Relaxed crystal structures

CrMn4C2 (C2/c), relaxed in r2SCAN:
{"group": "C2/c", "cell": {"a": 11.876, "b": 4.734, "c": 5.218, "beta": 97.53}, "sites": [["Mn", "8f", 0.099, 0.0823, 0.4136], ["Mn", "8f", 0.2103, 0.5863, 0.309], ["Cr", "4e", 0, 0.5743, 0.25], ["C", "8f", 0.1009, 0.307, 0.081]]}

CrFe5C3 (P2/m), relaxed in PBEsol:
{"group": "P2/m", "cell": {"a": 4.627, "b": 8.379, "c": 4.26, "beta": 90.39}, "sites": [["Cr", "2m", 0.6421, 0, 0.2329], ["Fe", "4o", 0.6552, 0.3343, 0.2497], ["Fe", "2n", 0.8463, 0.5, 0.7483], ["Fe", "4o", 0.848, 0.1691, 0.7486], ["C", "1a", 0, 0, 0], ["C", "2i", 0, 0.3342, 0], ["C", "1h", 0.5, 0.5, 0.5], ["C", "2l", 0.5, 0.1676, 0.5]]}
